Relaxed structures: AlAs0.5625P0.4375/AlAs0.9375P0.0625 on GaAs(001)

Each layer is strained to the substrate's lattice, and an alloy is one quasirandom cell.

A superlattice of the two layers (Al48As38P10), relaxed in r2SCAN:
96
Lattice="7.9917 0 0 0 7.9917 0 0 0 33.4549" pbc="T T T"
Al 4.034 0.001 0.689
Al 0.002 4.003 0.658
Al 3.994 3.995 0.65
Al 7.952 7.985 0.697
As 2.004 4.003 2.075
As 5.989 4.002 2.055
As 2.003 7.985 2.073
P 5.988 7.985 2.055
Al 5.992 1.955 3.407
Al 5.957 6.035 3.435
Al 1.999 1.996 3.474
Al 2.039 5.997 3.502
As 4.02 1.992 4.85
P 4.023 6.001 4.829
As 7.969 6 4.843
As 7.966 1.992 4.851
Al 4.049 4.048 6.202
Al 4.043 7.94 6.211
Al 7.938 4 6.252
Al 7.944 7.988 6.262
As 2.014 4.012 7.592
P 5.977 4.012 7.598
As 2.014 7.976 7.592
P 5.977 7.976 7.599
Al 5.946 1.998 8.897
Al 5.989 5.994 8.942
Al 2.048 1.992 8.976
Al 2.001 6 9.021
P 4.022 1.99 10.3
As 7.968 1.991 10.299
P 4.02 6.001 10.299
P 7.967 6.002 10.297
Al 4.011 3.999 11.599
Al 7.979 4.046 11.645
Al 4.047 7.988 11.633
Al 7.939 7.942 11.678
As 2.015 4.013 13.018
As 5.978 4.011 13.043
As 2.013 7.975 13.013
P 5.977 7.974 13.035
Al 2.001 1.995 14.402
Al 5.99 1.952 14.378
Al 5.942 6.037 14.429
Al 2.051 5.998 14.453
As 4.002 1.99 15.805
As 7.985 1.989 15.799
P 4.003 6.003 15.821
As 7.986 6.002 15.799
Al 4.005 4.035 17.174
Al 7.983 3.998 17.203
Al 0.001 7.989 17.219
Al 3.995 7.954 17.191
As 2.005 4.001 18.598
As 5.987 4.001 18.614
As 2.005 7.987 18.618
As 5.987 7.987 18.618
Al 2.003 2.002 20.021
Al 5.989 1.999 20.026
Al 1.997 5.99 20.027
Al 5.994 5.993 20.032
As 0.001 1.999 21.445
As 3.995 1.999 21.442
As 0.001 5.992 21.442
As 3.994 5.992 21.44
Al 3.995 0 22.851
Al 0 4.003 22.864
Al 3.995 3.996 22.853
Al 0.001 7.985 22.862
As 2.005 4.005 24.273
As 5.987 4.005 24.273
As 2.005 7.983 24.273
As 5.987 7.983 24.273
Al 2.001 1.998 25.669
Al 5.991 1.999 25.67
Al 2.041 5.993 25.705
Al 5.951 5.993 25.706
As 0.001 2 27.078
As 3.995 2 27.081
As 0.001 5.992 27.075
P 3.995 5.992 27.079
Al 3.996 7.95 28.447
Al 0.003 3.999 28.49
Al 3.992 4.038 28.454
Al 0 7.989 28.483
As 2.007 4.002 29.898
As 5.985 4.002 29.881
As 2.007 7.986 29.877
As 5.985 7.985 29.878
Al 2.003 1.987 31.3
Al 5.989 1.997 31.289
Al 1.999 6.005 31.307
Al 5.993 5.995 31.297
As 4.001 1.987 32.712
As 7.987 1.988 32.713
As 4.001 6.004 32.715
As 7.987 6.005 32.713
